Relaxed crystal structures

Y2O2(CO3) (C2/c), relaxed in r2SCAN:
{"group": "C2/c", "cell": {"a": 11.554, "b": 6.675, "c": 15.568, "beta": 104.47}, "sites": [["Y", "8f", 0.9475, 0.5901, 0.0922], ["Y", "8f", 0.2853, 0.5785, 0.0913], ["Y", "8f", 0.613, 0.5808, 0.0969], ["O", "8f", 0.9315, 0.9138, 0.0491], ["O", "8f", 0.2719, 0.9136, 0.0623], ["O", "8f", 0.604, 0.922, 0.0617], ["C", "4e", 0, 0.2942, 0.25], ["O", "4e", 0, 0.4846, 0.25], ["O", "8f", 0.9759, 0.2011, 0.1755], ["C", "8f", 0.1882, 0.7278, 0.2498], ["O", "8f", 0.282, 0.6325, 0.2456], ["O", "8f", 0.1131, 0.7796, 0.178], ["O", "8f", 0.1726, 0.7687, 0.3268]]}
